Relaxed structures: CsCdAs

In CsCdAs, every As atom was replaced by P, Sb or Bi. Each began in the structure of CsCdAs, and the atoms and the lattice relaxed within its symmetry.

CsCdP (P4/nmm), relaxed in HSE06:
{"group": "P4/nmm", "origin": 2, "cell": {"a": 4.554, "c": 8.812}, "sites": [["Cd", "2a", 0.25, 0.75, 0], ["Cs", "2c", 0.25, 0.25, 0.6556], ["P", "2c", 0.25, 0.25, 0.1721]]}

CsCdSb (P4/nmm), relaxed in r2SCAN:
{"group": "P4/nmm", "origin": 2, "cell": {"a": 4.972, "c": 9.016}, "sites": [["Cd", "2a", 0.25, 0.75, 0], ["Cs", "2c", 0.25, 0.25, 0.654], ["Sb", "2c", 0.25, 0.25, 0.1843]]}

CsCdSb (P4/nmm), relaxed in HSE06:
{"group": "P4/nmm", "origin": 2, "cell": {"a": 4.958, "c": 9.107}, "sites": [["Cd", "2a", 0.25, 0.75, 0], ["Cs", "2c", 0.25, 0.25, 0.656], ["Sb", "2c", 0.25, 0.25, 0.1838]]}

CsCdBi (P4/nmm), relaxed in PBEsol:
{"group": "P4/nmm", "origin": 2, "cell": {"a": 5.028, "c": 8.913}, "sites": [["Bi", "2c", 0.25, 0.25, 0.1906], ["Cd", "2a", 0.25, 0.75, 0], ["Cs", "2c", 0.25, 0.25, 0.6632]]}

CsCdBi (P4/nmm), relaxed in HSE06:
{"group": "P4/nmm", "origin": 2, "cell": {"a": 5.073, "c": 9.215}, "sites": [["Bi", "2c", 0.25, 0.25, 0.1873], ["Cd", "2a", 0.25, 0.75, 0], ["Cs", "2c", 0.25, 0.25, 0.6614]]}

CsCdSb (P4/nmm), held on the lattice of CsCdAs, relaxed in r2SCAN:
{"group": "P4/nmm", "origin": 2, "cell": {"a": 4.678, "c": 8.765}, "sites": [["Cd", "2a", 0.25, 0.75, 0], ["Cs", "2c", 0.25, 0.25, 0.6349], ["Sb", "2c", 0.25, 0.25, 0.196]]}

CsCdSb (P4/nmm), held on the lattice of CsCdAs, relaxed in PBEsol:
{"group": "P4/nmm", "origin": 2, "cell": {"a": 4.604, "c": 8.649}, "sites": [["Cd", "2a", 0.25, 0.75, 0], ["Cs", "2c", 0.25, 0.25, 0.6359], ["Sb", "2c", 0.25, 0.25, 0.1992]]}

CsCdSb (P4/nmm), held on the lattice of CsCdAs, relaxed in HSE06:
{"group": "P4/nmm", "origin": 2, "cell": {"a": 4.678, "c": 8.887}, "sites": [["Cd", "2a", 0.25, 0.75, 0], ["Cs", "2c", 0.25, 0.25, 0.6374], ["Sb", "2c", 0.25, 0.25, 0.195]]}
